Relaxed point defects in AgCuCdGeSe4 (I-4)

Each is one defect in a periodic cell, named by the atoms that it adds and removes. Nearby atoms may have rearranged, and its site needn't be the most stable one. Unless it was free, the lattice is the bulk crystal's, which may come from another functional.

Ni in place of one Cu atom (Ag6Cd6Cu5Ge6NiSe24, charge +1, atomic moments summing to 1.8 μB), loosely relaxed in r2SCAN:
48
Lattice="2.9434 -8.8303 -5.6965 2.9434 8.8303 -5.6965 8.8303 -2.9434 5.6965" pbc="T T T"
Cd 5.836 -3.004 -8.581
Se 4.362 -4.646 -7.084
Se 7.319 -1.275 -7.106
Se 4.403 1.201 -7.079
Cu 5.873 -5.879 -5.703
Ag 8.817 -2.912 -5.696
Ni 5.961 0.072 -5.68
Ag 2.958 2.923 -5.703
Se 4.661 -1.479 -4.372
Se 4.621 -7.384 -4.31
Se 7.148 -4.396 -4.308
Se 13.034 -4.407 -4.334
Se 10.559 -1.512 -4.297
Se 4.639 4.383 -4.319
Se 7.166 1.524 -4.24
Cd 8.836 -5.904 -2.856
Ge 11.764 -3.016 -2.863
Ge 5.935 -2.927 -2.866
Cd 2.946 0.018 -2.872
Ge 5.871 -8.804 -2.846
Cd 2.963 -5.88 -2.847
Cd 8.89 -0.032 -2.817
Ge 5.853 2.979 -2.805
Se 10.324 -10.082 -1.397
Se 7.321 -7.578 -1.383
Se 10.31 -4.204 -1.386
Se 4.447 -4.145 -1.422
Se 1.459 -1.674 -1.414
Se 7.332 -1.669 -1.378
Se 4.434 1.683 -1.382
Se 10.347 1.691 -1.38
Se 7.328 4.223 -1.378
Cu 8.828 -8.819 -0.007
Ag 5.875 -5.874 -0.03
Ag 11.753 -5.89 0.015
Cu 2.934 -2.94 -0.015
Cu 8.809 -2.948 0.004
Ag 5.861 -0.02 0.028
Cu 8.811 2.932 -0.022
Se 10.087 -7.347 1.412
Se 7.567 -4.463 1.393
Se 4.154 -1.455 1.428
Se 10.071 -1.445 1.384
Se 7.57 1.431 1.39
Ge 8.841 -5.885 2.849
Cd 5.9 -2.937 2.843
Ge 8.817 -0.012 2.843
Ag 8.834 -2.942 5.68

Ni in place of one Cu atom (Ag6Cd6Cu5Ge6NiSe24, charge +3, atomic moments summing to 1.8 μB), loosely relaxed in r2SCAN:
48
Lattice="2.9434 -8.8303 -5.6965 2.9434 8.8303 -5.6965 8.8303 -2.9434 5.6965" pbc="T T T"
Cd 5.852 -2.989 -8.577
Se 4.386 -4.63 -7.061
Se 7.421 -1.314 -7.112
Se 4.394 1.274 -7.013
Cu 5.88 -5.887 -5.693
Ag 8.87 -2.972 -5.686
Ag 2.942 -2.92 -5.694
Ni 5.937 -0.043 -5.746
Ag 8.781 2.925 -5.714
Se 4.63 -7.399 -4.303
Se 7.146 -4.382 -4.3
Se 13.038 -4.385 -4.311
Se 10.566 -1.515 -4.29
Se 4.633 -1.432 -4.319
Se 7.067 1.484 -4.314
Se 4.625 4.384 -4.321
Cd 2.966 -5.876 -2.856
Cd 8.844 -5.894 -2.868
Ge 5.932 -2.908 -2.856
Cd 8.852 -0.014 -2.874
Ge 5.912 -8.806 -2.847
Ge 11.794 -2.973 -2.824
Cd 2.901 0.031 -2.85
Ge 5.835 2.963 -2.822
Se 10.324 -10.088 -1.394
Se 7.345 -7.562 -1.365
Se 10.318 -4.192 -1.384
Se 4.445 -4.145 -1.419
Se 1.451 -1.688 -1.398
Se 7.35 -1.654 -1.375
Se 4.423 1.673 -1.374
Se 10.314 1.691 -1.415
Se 7.351 4.181 -1.404
Cu 8.841 -8.83 0
Cu 8.803 -2.954 0.003
Cu 2.932 -2.947 -0.013
Ag 5.87 -0.018 0.016
Ag 11.732 0.013 0.008
Cu 8.825 2.933 -0.006
Se 10.107 -7.327 1.4
Se 7.552 -4.474 1.377
Se 4.178 -1.448 1.405
Se 10.057 -1.438 1.39
Se 7.576 1.431 1.389
Ge 8.827 -5.889 2.841
Cd 5.892 -2.943 2.831
Ge 8.821 0.004 2.859
Ag 8.836 -2.95 5.67

Ni in place of one Cu atom (Ag6Cd6Cu5Ge6NiSe24, atomic moments summing to 0.9 μB), relaxed in r2SCAN:
48
Lattice="2.9434 -8.8303 -5.6965 2.9434 8.8303 -5.6965 8.8303 -2.9434 5.6965" pbc="T T T"
Cd 5.861 -2.977 -8.567
Ge 8.815 0.003 -8.55
Se 4.368 -4.636 -7.087
Se 7.298 -1.224 -7.102
Se 4.456 1.213 -7.079
Cu 5.876 -5.872 -5.699
Ag 8.785 -2.897 -5.719
Ag 14.709 -2.943 -5.69
Ni 5.883 -0.01 -5.694
Cu 11.753 0.004 -5.7
Ag 2.985 2.909 -5.706
Ag 8.832 2.934 -5.675
Se 4.632 -7.385 -4.317
Se 7.13 -4.38 -4.296
Se 13.02 -4.411 -4.318
Se 4.632 -1.504 -4.314
Se 10.533 -1.518 -4.299
Se 7.121 1.486 -4.321
Se 4.642 4.376 -4.292
Cd 2.955 -5.89 -2.856
Cd 8.826 -5.891 -2.852
Cd 8.829 -0.012 -2.864
Ge 11.786 -2.975 -2.844
Ge 5.883 -2.943 -2.834
Cd 2.934 -0.012 -2.847
Ge 5.885 2.93 -2.829
Ge 11.771 2.923 -2.836
Cd 8.832 5.881 -2.846
Se 10.321 -10.08 -1.396
Se 7.322 -7.575 -1.397
Se 4.443 -4.205 -1.39
Se 10.318 -4.203 -1.392
Se 1.435 -1.696 -1.388
Se 7.333 -1.692 -1.383
Se 4.425 1.686 -1.388
Se 10.33 1.661 -1.383
Se 7.314 4.219 -1.372
Ag 11.762 -5.888 0.015
Cu 2.939 -2.953 -0.013
Cu 8.824 -2.952 0.009
Ag 5.875 -0.01 0.003
Cu 8.811 2.933 -0.026
Se 10.076 -7.349 1.407
Se 7.579 -4.458 1.409
Se 4.179 -1.46 1.406
Se 10.082 -1.448 1.393
Se 7.569 1.436 1.394
Ge 8.822 -0.009 2.843

Ni in place of one Cu atom (Ag6Cd6Cu5Ge6NiSe24, charge +2, atomic moments summing to 0.9 μB), relaxed in r2SCAN:
48
Lattice="2.9434 -8.8303 -5.6965 2.9434 8.8303 -5.6965 8.8303 -2.9434 5.6965" pbc="T T T"
Cd 5.832 -3.005 -8.591
Ge 8.801 0.012 -8.535
Se 4.367 -4.647 -7.08
Se 7.308 -1.286 -7.102
Se 4.404 1.195 -7.061
Cu 5.871 -5.885 -5.701
Ag 8.81 -2.919 -5.699
Cu 11.771 -0.001 -5.695
Ni 5.966 0.066 -5.672
Ag 2.947 2.914 -5.704
Cu 5.866 5.884 -5.704
Se 4.657 -1.486 -4.366
Se 4.618 -7.392 -4.308
Se 7.146 -4.397 -4.302
Se 13.025 -4.407 -4.333
Se 10.55 -1.523 -4.292
Se 4.625 4.372 -4.316
Se 7.16 1.526 -4.232
Cd 8.827 -5.913 -2.859
Ge 11.768 -3.012 -2.854
Ge 5.927 -2.931 -2.862
Cd 2.943 0.011 -2.879
Cd 2.952 -5.893 -2.844
Cd 8.887 -0.032 -2.821
Ge 11.775 2.932 -2.843
Ge 5.852 2.981 -2.799
Se 10.316 -10.087 -1.396
Se 7.319 -7.591 -1.375
Se 10.304 -4.211 -1.385
Se 4.433 -4.146 -1.419
Se 1.457 -1.68 -1.409
Se 7.331 -1.669 -1.372
Se 4.428 1.678 -1.379
Se 10.34 1.686 -1.375
Se 7.328 4.218 -1.37
Ag 5.862 -5.883 -0.041
Ag 11.756 -5.893 0.005
Cu 8.801 -2.96 0.001
Ag 5.855 -0.023 0.026
Cu 8.807 2.925 -0.017
Se 10.093 -7.345 1.412
Se 7.56 -4.475 1.393
Se 4.153 -1.453 1.427
Se 10.064 -1.453 1.388
Se 7.566 1.426 1.392
Cd 5.891 -2.948 2.838
Ge 8.815 -0.016 2.844
Ag 8.826 -2.95 5.674

One interstitial H atom (Ag6Cd6Cu6Ge6HSe24, charge +1), loosely relaxed in r2SCAN:
49
Lattice="2.9434 -8.8303 -5.6965 2.9434 8.8303 -5.6965 8.8303 -2.9434 5.6965" pbc="T T T"
Ge 8.781 -0.006 -8.563
Cd 5.838 2.937 -8.581
Cd 5.824 -2.943 -8.545
Se 4.351 -4.632 -7.086
Se 7.361 -1.276 -7.111
Se 4.335 1.283 -7.104
Cu 5.818 -0.038 -5.791
Cu 5.84 -5.882 -5.699
Ag 8.784 -2.935 -5.664
Cu 11.799 -0.03 -5.674
Cu 5.839 5.877 -5.677
H 7.839 2.373 -4.928
Se 4.6 -7.384 -4.307
Se 7.102 -4.4 -4.304
Se 12.998 -4.386 -4.311
Se 4.597 -1.481 -4.319
Se 10.525 -1.53 -4.319
Se 4.582 4.378 -4.308
Se 6.979 1.341 -4.163
Cd 8.827 -5.89 -2.867
Ge 5.866 -2.919 -2.883
Cd 2.886 -0.002 -2.855
Ge 11.753 -2.966 -2.845
Cd 8.957 -0.087 -2.758
Ge 11.761 2.934 -2.85
Ge 5.774 3.026 -2.754
Cd 8.769 5.929 -2.823
Se 10.322 -10.097 -1.39
Se 7.362 -7.651 -1.42
Se 4.378 -4.159 -1.437
Se 10.28 -4.179 -1.399
Se 1.423 -1.7 -1.388
Se 7.287 -1.663 -1.399
Se 4.397 1.678 -1.371
Se 10.304 1.723 -1.375
Se 7.302 4.211 -1.361
Ag 6.247 -5.591 -0.455
Ag 11.745 -5.861 -0.033
Cu 8.751 -2.941 -0.007
Ag 5.851 -0.01 0.033
Ag 11.71 -0.007 0.014
Cu 8.782 2.946 0.022
Ag 11.765 5.874 0.006
Se 10.059 -7.307 1.37
Se 7.534 -4.416 1.449
Se 10.033 -1.459 1.388
Se 4.147 -1.448 1.388
Se 7.554 1.424 1.393
Ge 8.807 -0.01 2.851

One interstitial H atom (Ag6Cd6Cu6Ge6HSe24, charge -1), loosely relaxed in r2SCAN:
49
Lattice="2.9434 -8.8303 -5.6965 2.9434 8.8303 -5.6965 8.8303 -2.9434 5.6965" pbc="T T T"
Cd 5.899 -2.939 -8.581
Se 4.447 1.267 -7.175
Se 7.396 -1.26 -7.112
Se 4.458 -4.6 -7.05
Cu 5.949 -5.881 -5.676
Ag 2.993 -2.86 -5.722
Ag 8.851 -2.948 -5.709
Cu 5.917 0.029 -5.745
Ag 3.075 2.858 -5.64
Se 10.59 -1.49 -4.384
Se 7.142 1.593 -4.397
Se 4.686 -7.39 -4.298
Se 7.18 -4.373 -4.262
Se 13.025 -4.41 -4.336
Se 4.682 -1.448 -4.312
Se 4.674 4.418 -4.314
Cd 8.733 -0.085 -3.099
Cd 2.935 -5.824 -2.975
Ge 5.859 -2.946 -2.857
Ge 11.787 -2.935 -2.883
Ge 5.929 -8.829 -2.832
Ge 5.94 2.987 -2.848
Cd 3.048 0.012 -2.744
Ge 11.67 2.867 -2.7
Cd 8.743 -5.822 -2.626
Se 7.289 -1.651 -1.462
Se 4.428 -4.201 -1.425
Se 10.348 -4.091 -1.354
Se 1.534 -1.635 -1.417
Se 4.554 1.733 -1.355
Se 7.405 4.251 -1.426
Se 10.38 -10.084 -1.34
Se 7.266 -7.578 -1.276
Se 9.831 1.159 -1.032
H 8.97 0.164 -0.283
Cu 8.922 -8.749 -0.008
Cu 2.967 -2.903 -0.026
Cu 8.853 -2.762 -0.026
Ag 0.069 -0.047 0.012
Ag 5.966 -5.701 0.091
Ag 5.962 0.009 0.091
Cu 8.674 2.951 0.116
Se 10.147 -7.23 1.349
Se 7.723 -4.343 1.363
Se 4.242 -1.453 1.432
Se 10.133 -1.448 1.538
Se 7.466 1.503 1.64
Cd 6.03 -2.938 2.786
Ge 8.863 0.024 2.936

One interstitial H atom (Ag6Cd6Cu6Ge6HSe24, charge -3), loosely relaxed in r2SCAN:
49
Lattice="2.9434 -8.8303 -5.6965 2.9434 8.8303 -5.6965 8.8303 -2.9434 5.6965" pbc="T T T"
Cd 5.727 -3.032 -8.744
Ge 8.644 -0.094 -8.43
Se 4.41 1.344 -7.223
Se 4.286 -4.583 -7.106
Se 6.796 -1.797 -6.65
H 5.973 -2.743 -5.873
Cu 5.91 -5.697 -5.732
Ag 8.946 -3.081 -5.674
Ag 2.97 2.974 -5.744
Ag 2.946 -8.566 -5.649
Cu 5.633 0.095 -5.612
Ag 2.99 -2.893 -5.541
Se 4.735 -7.272 -4.359
Se 13.04 -4.309 -4.434
Se 10.49 -1.436 -4.407
Se 7.164 1.49 -4.44
Se 4.643 4.469 -4.381
Se 7.328 -4.532 -4.225
Se 4.308 -1.204 -4.133
Ge 5.858 2.917 -2.956
Cd 3.055 -5.828 -2.92
Ge 11.749 -2.904 -2.914
Ge 5.916 -2.845 -2.937
Cd 8.754 -0.037 -2.943
Cd 8.952 -5.903 -2.755
Cd 2.768 0.127 -2.571
Se 7.37 4.202 -1.557
Se 10.242 -10.064 -1.502
Se 7.354 -7.523 -1.478
Se 10.294 1.656 -1.499
Se 4.422 -4.163 -1.401
Se 10.41 -4.171 -1.364
Se 4.448 1.798 -1.352
Se 1.289 -1.667 -1.275
Se 7.432 -1.618 -1.32
Cu 8.794 -8.77 -0.097
Ag 5.925 -5.85 -0.12
Cu 2.981 -2.843 -0.075
Cu 8.87 2.986 -0.109
Cu 8.915 -2.922 0.024
Ag 5.944 0.1 -0.044
Se 4.2 -1.306 1.288
Se 10.056 -7.33 1.39
Se 7.59 -4.421 1.355
Se 10.156 -1.408 1.428
Se 7.614 1.551 1.357
Cd 5.803 -2.867 2.661
Ge 8.816 -5.866 2.83
Ge 8.799 0.029 2.783

One interstitial H atom (Ag6Cd6Cu6Ge6HSe24, charge -2, atomic moments summing to 0.7 μB), loosely relaxed in r2SCAN:
49
Lattice="2.9434 -8.8303 -5.6965 2.9434 8.8303 -5.6965 8.8303 -2.9434 5.6965" pbc="T T T"
Cd 5.889 -2.961 -8.593
Se 4.438 1.259 -7.186
Se 7.391 -1.272 -7.125
Se 4.473 -4.583 -7.023
Cu 5.926 0.039 -5.754
Cu 5.956 -5.879 -5.665
Ag 2.998 -2.855 -5.701
Ag 8.863 -2.949 -5.71
Ag 3.084 2.852 -5.632
Se 13.063 -4.423 -4.361
Se 10.574 -1.466 -4.382
Se 7.173 1.581 -4.409
Se 4.678 -7.386 -4.293
Se 7.206 -4.381 -4.261
Se 4.683 -1.42 -4.316
Se 4.663 4.443 -4.337
Cd 8.717 -0.098 -3.087
Cd 2.919 -5.828 -2.961
Ge 11.779 -2.958 -2.904
Ge 5.871 -2.936 -2.869
Ge 5.92 2.973 -2.863
Ge 5.92 -8.828 -2.828
Cd 3.064 0.009 -2.75
Ge 11.655 2.865 -2.691
Cd 8.738 -5.814 -2.629
Se 4.421 -4.201 -1.432
Se 7.293 -1.656 -1.426
Se 1.535 -1.635 -1.429
Se 7.399 4.242 -1.433
Se 10.365 -10.085 -1.345
Se 7.263 -7.572 -1.275
Se 10.344 -4.109 -1.342
Se 4.543 1.714 -1.336
Se 9.825 1.149 -1.021
H 8.968 0.153 -0.264
Cu 8.92 -8.751 -0.016
Cu 2.977 -2.897 -0.041
Cu 8.878 -2.77 -0.006
Ag 0.071 -0.027 -0.021
Ag 5.967 -5.684 0.08
Ag 5.958 0.011 0.115
Cu 8.674 2.959 0.121
Se 10.136 -7.228 1.355
Se 7.715 -4.336 1.379
Se 4.233 -1.456 1.44
Se 10.193 -1.483 1.528
Se 7.426 1.552 1.622
Cd 6.015 -2.939 2.815
Ge 8.874 0.038 2.905

One interstitial H atom (Ag6Cd6Cu6Ge6HSe24, atomic moments summing to 0.7 μB), loosely relaxed in r2SCAN:
49
Lattice="2.9434 -8.8303 -5.6965 2.9434 8.8303 -5.6965 8.8303 -2.9434 5.6965" pbc="T T T"
Cd 5.835 -2.97 -8.559
Ge 8.781 -0.032 -8.578
Cd 5.815 2.929 -8.558
Se 4.335 -4.62 -7.077
Se 7.388 -1.326 -7.135
Se 4.336 1.265 -7.065
Cu 5.865 -0.066 -5.824
Cu 5.815 -5.894 -5.719
Ag 14.71 -2.939 -5.696
Cu 11.798 -0.02 -5.688
Cu 5.775 5.94 -5.7
Ag 8.776 -2.932 -5.589
H 7.956 2.229 -4.87
Se 4.514 4.455 -4.357
Se 4.586 -7.379 -4.28
Se 7.068 -4.413 -4.3
Se 13.036 -4.374 -4.274
Se 4.605 -1.464 -4.319
Se 10.552 -1.521 -4.295
Se 7.11 1.19 -4.216
Cd 8.826 -5.891 -2.891
Ge 5.843 -2.923 -2.876
Cd 2.91 0.047 -2.851
Ge 11.728 2.93 -2.852
Ge 11.771 -2.967 -2.837
Cd 8.964 -0.109 -2.752
Ge 5.818 3.031 -2.799
Cd 8.741 5.919 -2.789
Se 1.395 -1.655 -1.45
Se 10.321 -10.088 -1.407
Se 7.361 -7.651 -1.446
Se 10.268 -4.178 -1.406
Se 4.335 -4.14 -1.424
Se 7.273 -1.676 -1.392
Se 4.366 1.671 -1.356
Se 10.289 1.722 -1.366
Se 7.329 4.283 -1.281
Ag 6.232 -5.587 -0.483
Ag 11.745 -5.839 -0.022
Cu 8.73 -2.957 -0.01
Ag 5.854 0.027 0.009
Ag 11.707 -0.009 0.041
Cu 8.803 2.985 0.048
Se 10.055 -7.304 1.375
Se 7.5 -4.422 1.443
Se 10.012 -1.461 1.38
Se 4.161 -1.444 1.367
Se 7.564 1.44 1.378
Ge 8.807 0.004 2.844

One interstitial Na atom (Ag6Cd6Cu6Ge6NaSe24, charge -1), relaxed in r2SCAN:
49
Lattice="2.9434 -8.8303 -5.6965 2.9434 8.8303 -5.6965 8.8303 -2.9434 5.6965" pbc="T T T"
Ag 5.934 -0.142 -11.259
Cd 5.873 -2.957 -8.522
Ge 8.798 0.037 -8.536
Se 4.43 -4.599 -7.079
Se 7.317 -1.273 -7.093
Se 4.407 1.275 -7.121
Cu 5.863 -5.849 -5.659
Ag 2.979 -2.961 -5.672
Ag 8.815 -2.872 -5.699
Cu 5.855 -0.006 -5.724
Cu 5.894 5.817 -5.748
Ag 8.773 3.036 -5.504
Se 4.581 -7.348 -4.352
Se 7.17 -4.373 -4.319
Se 12.974 -4.44 -4.28
Se 4.629 -1.484 -4.287
Se 10.505 -1.483 -4.28
Se 7.097 1.468 -4.288
Se 4.612 4.391 -4.321
Na 8.846 -8.827 -2.962
Cd 2.964 -5.884 -2.877
Cd 8.871 -5.743 -2.857
Ge 5.884 -2.963 -2.867
Ge 11.784 -2.931 -2.857
Cd 2.922 -0.037 -2.882
Ge 5.821 2.923 -2.866
Cd 8.804 -0.017 -2.832
Cd 8.827 5.752 -2.823
Se 4.464 -4.244 -1.41
Se 10.395 -4.183 -1.377
Se 1.469 -1.711 -1.385
Se 7.35 -1.736 -1.396
Se 4.349 1.709 -1.427
Se 10.299 1.711 -1.429
Se 7.228 4.215 -1.417
Se 7.36 -7.38 -1.257
Se 10.299 -10.283 -1.244
Ag 5.869 0.017 -0.187
Ag 11.795 0.05 -0.082
Cu 8.8 3.009 -0.119
Cu 8.831 -8.821 0.005
Cu 8.896 -2.919 -0.002
Se 4.23 -1.554 1.333
Se 10.219 -1.472 1.328
Se 7.516 1.571 1.279
Se 10.121 -7.347 1.401
Se 7.643 -4.4 1.405
Ge 8.86 -5.897 2.833
Ge 8.872 -0.046 2.833

One interstitial Na atom (Ag6Cd6Cu6Ge6NaSe24, atomic moments summing to 0.7 μB), relaxed in r2SCAN:
49
Lattice="2.9434 -8.8303 -5.6965 2.9434 8.8303 -5.6965 8.8303 -2.9434 5.6965" pbc="T T T"
Cd 6.044 -2.75 -8.258
Se 4.537 1.103 -7.224
Se 4.403 -4.6 -7.13
Se 7.573 -1.147 -6.951
Cu 5.838 -5.88 -5.744
Cu 11.708 -0.008 -5.673
Cu 5.821 5.881 -5.705
Ag 8.836 -3.025 -5.558
Cu 5.907 -0.04 -5.619
Ag 2.965 8.732 -5.639
Se 4.642 -7.406 -4.336
Se 13.023 -4.49 -4.283
Se 7.087 -4.432 -4.279
Se 4.621 -1.539 -4.306
Se 7.122 1.543 -4.314
Se 4.523 4.416 -4.306
Se 10.493 -1.51 -4.243
Cd 2.922 0.012 -2.951
Ge 5.956 -8.776 -2.862
Cd 2.975 -5.866 -2.917
Cd 8.867 -5.866 -2.91
Ge 11.759 -3.009 -2.872
Cd 8.721 -0.054 -2.858
Ge 5.794 2.928 -2.885
Cd 8.783 5.858 -2.891
Ge 5.861 -2.97 -2.836
Se 10.282 1.701 -1.496
Se 7.217 4.235 -1.474
Se 7.386 -7.518 -1.403
Se 4.399 -4.203 -1.383
Se 10.331 -4.219 -1.405
Se 1.453 -1.678 -1.446
Se 7.287 -1.72 -1.367
Se 4.383 1.674 -1.432
Se 10.163 -10.282 -1.231
Ag 11.979 -0.046 -0.432
Cu 8.706 2.999 -0.143
Ag 5.902 -5.867 -0.019
Ag 11.775 -5.92 -0.029
Cu 8.872 -2.918 -0.02
Ag 5.837 0.007 -0.021
Se 10.182 -1.425 1.266
Se 7.51 1.457 1.325
Se 10.068 -7.348 1.367
Se 7.587 -4.412 1.357
Se 4.165 -1.453 1.369
Na 10.423 1.43 1.366
Ge 8.84 -5.859 2.791
Ge 8.667 -0.182 2.919

One interstitial Na atom (Ag12Cd12Cu12Ge12NaSe48, charge +1), relaxed in r2SCAN:
97
Lattice="-8.8303 -8.8303 -5.6965 8.8303 -8.8303 -5.6965 5.8869 -5.8869 11.393" pbc="T T T"
Se 1.684 -16.229 -9.978
Cd -0.006 -14.741 -8.512
Se -4.389 -13.037 -7.054
Se 1.496 -13.041 -7.089
Se 1.673 -18.796 -6.889
Cu 5.813 -11.71 -5.771
Ag -2.922 -14.735 -5.697
Ag 2.927 -14.727 -5.704
Cu -0.016 -11.808 -5.698
Ag -2.951 -8.842 -5.683
Ag 8.823 -8.847 -5.669
Ag 2.913 -8.823 -5.635
Se 4.665 -19.14 -4.28
Se 1.263 -16.145 -4.261
Se -1.257 -13.291 -4.284
Se 4.617 -13.3 -4.27
Na 7.566 -13.255 -4.335
Se -4.643 -10.28 -4.281
Se 1.235 -10.32 -4.31
Se -1.238 -7.402 -4.311
Se 4.67 -7.43 -4.299
Se 7.181 -10.325 -4.243
Ge -0.01 -8.874 -2.867
Cd -2.967 -5.917 -2.917
Cd 2.996 -5.874 -2.875
Cd 2.903 -17.722 -2.835
Ge 5.778 -14.831 -2.759
Ge 0.001 -14.71 -2.817
Cd -2.937 -11.78 -2.841
Cd 2.924 -11.77 -2.821
Ge 5.889 -8.858 -2.809
Ge -5.833 -8.787 -2.833
Cd 9.017 -11.538 -2.578
Se 1.589 -7.727 -1.485
Se -1.464 -4.181 -1.469
Se 4.463 -21.862 -1.385
Se -1.442 -15.967 -1.376
Se 1.438 -13.46 -1.364
Se 7.311 -13.481 -1.416
Se -1.443 -10.092 -1.384
Se 4.479 -10.136 -1.361
Se 7.337 -7.615 -1.372
Se -4.398 -7.548 -1.381
Se 4.375 -16.041 -1.299
Ag 0.298 -5.863 -0.428
Cu -2.953 -14.7 -0.012
Cu 8.791 -14.73 -0.011
Ag -0.003 -11.767 0.021
Ag 5.912 -11.821 0.047
Cu -2.902 -8.804 0.023
Cu 2.918 -2.946 0.017
Ag 5.878 -17.728 0.055
Cu 2.905 -14.713 0.056
Ag 11.821 -11.861 0.143
Cu 3.013 -8.9 0.063
Cu 8.821 -8.82 0.082
Se 4.176 -19.136 1.443
Se 1.672 -16.241 1.424
Se 7.556 -16.232 1.401
Se -1.694 -13.217 1.398
Se 4.189 -13.224 1.429
Se 10.046 -13.249 1.411
Se 1.688 -10.345 1.425
Se 7.569 -10.341 1.43
Se -1.663 -7.27 1.39
Se 4.191 -7.311 1.401
Se 1.634 -4.407 1.447
Ge 8.814 -17.675 2.847
Cd 11.796 -14.707 2.846
Cd -0.007 -8.83 2.842
Ge 2.937 -17.669 2.881
Cd 0.008 -14.697 2.853
Cd 5.876 -14.734 2.874
Ge -2.926 -11.773 2.862
Ge 2.941 -11.779 2.882
Ge 8.819 -11.793 2.878
Cd 5.878 -8.82 2.869
Ge 2.924 -5.899 2.864
Se 4.375 -16.423 4.326
Se 10.224 -16.359 4.286
Se 1.5 -13.033 4.328
Se 7.377 -13.042 4.324
Se 10.262 -10.56 4.339
Se -1.493 -10.519 4.309
Se 4.382 -10.515 4.318
Se 1.485 -7.14 4.313
Se 4.365 -4.629 4.293
Cu -0.014 -11.785 5.705
Cu 5.882 -11.772 5.697
Cu 11.789 -11.797 5.711
Ag 2.93 -8.823 5.689
Ag 8.832 -8.833 5.695
Se 1.241 -10.266 7.077
Se 7.141 -10.282 7.095
Se 4.636 -7.386 7.076
Ge 5.925 -8.791 8.52
Se 7.337 -7.565 10.004

One interstitial O atom (Ag6Cd6Cu6Ge6OSe24, charge -2), loosely relaxed in r2SCAN:
49
Lattice="2.9434 -8.8303 -5.6965 2.9434 8.8303 -5.6965 8.8303 -2.9434 5.6965" pbc="T T T"
Ag 6.01 -0.054 -11.257
Ge 8.79 -0.002 -8.532
Cd 5.789 -3.034 -8.403
Se 4.237 -4.713 -7.184
Se 7.369 -1.27 -7.061
Se 4.443 1.261 -7.142
Cu 5.839 -5.754 -5.814
Ag 8.78 2.895 -5.766
Ag 8.864 -2.997 -5.703
Cu 5.826 -0.047 -5.676
Ag 3.085 2.992 -5.733
Cu 5.877 5.88 -5.704
Cu 11.742 0.05 -5.622
Se 4.519 -1.561 -4.368
Se 4.708 -7.313 -4.297
Se 7.145 -4.412 -4.296
Se 13.064 -4.392 -4.274
Se 10.516 -1.513 -4.288
Se 7.104 1.482 -4.317
Se 4.652 4.435 -4.249
Cd 2.969 -5.871 -2.896
Ge 5.87 -2.92 -2.93
Cd 8.814 -0.015 -2.877
Ge 11.749 -2.978 -2.811
Cd 3.04 0.005 -2.769
Ge 11.777 2.889 -2.846
Ge 5.915 2.968 -2.84
Cd 8.881 -5.773 -2.697
Se 7.244 -1.653 -1.488
Se 7.42 4.268 -1.49
Se 7.34 -7.596 -1.4
Se 4.45 -4.173 -1.422
Se 1.44 -1.708 -1.398
Se 10.327 1.647 -1.381
Se 4.505 1.744 -1.341
Se 10.161 -3.931 -1.235
Se 10.385 -10.086 -1.113
Ag 11.666 -5.854 -0.317
Cu 8.85 3.011 -0.04
Ag 5.892 0.046 0.153
Cu 8.556 -2.705 0.341
Se 10.134 -7.302 1.39
Se 7.542 -4.598 1.406
Se 4.102 -1.42 1.411
Se 10.341 -1.413 1.436
O 7.382 -1.478 1.499
Se 7.561 1.647 1.457
Ge 8.419 -0.385 2.537
Cd 6.044 -2.749 2.826

One interstitial O atom (Ag6Cd6Cu6Ge6OSe24), loosely relaxed in r2SCAN:
49
Lattice="2.9434 -8.8303 -5.6965 2.9434 8.8303 -5.6965 8.8303 -2.9434 5.6965" pbc="T T T"
Cd 5.863 -2.816 -8.622
Cd 5.854 2.936 -8.575
Se 4.393 -4.566 -7.182
Se 7.354 -1.186 -7.122
Se 4.349 1.265 -7.105
Cu 5.859 -5.847 -5.76
Ag 8.686 -2.914 -5.695
Cu 5.84 0.026 -5.694
Cu 11.612 -0.196 -5.493
Se 12.986 -4.234 -4.358
Se 4.568 4.437 -4.351
Se 4.676 -7.353 -4.286
Se 7.114 -4.439 -4.271
Se 4.621 -1.545 -4.344
Se 7.09 1.555 -4.332
Se 10.252 -1.523 -4.12
Cd 8.867 -5.973 -2.878
Ge 5.849 -2.981 -2.854
Cd 2.928 0.004 -2.941
Ge 5.785 2.966 -2.903
Ge 5.925 -8.815 -2.846
Ge 11.68 -2.92 -2.817
Cd 8.756 5.821 -2.794
Cd 8.659 0.104 -2.72
O 10.329 -9.197 -2.408
Se 1.528 -1.748 -1.48
Se 4.363 1.691 -1.457
Se 7.415 -7.655 -1.367
Se 4.43 -4.247 -1.395
Se 10.295 -4.242 -1.372
Se 7.222 -1.7 -1.359
Se 10.315 1.768 -1.416
Se 7.154 4.24 -1.428
Se 10.117 -10.393 -1.035
Cu 8.871 3.179 -0.174
Ag 5.956 -5.934 -0.055
Cu 8.764 -2.97 -0.055
Ag 11.735 -5.955 0.015
Cu 3.001 -2.946 0.014
Ag 0.243 -0.102 0.009
Ag 11.737 0.027 -0.047
Ag 5.847 0.088 0.004
Se 7.635 1.643 1.134
Se 10.04 -1.446 1.321
Se 10.011 -7.4 1.354
Se 7.542 -4.419 1.402
Se 4.233 -1.427 1.405
Ge 8.92 0.25 2.563
Ge 8.828 -5.888 2.793
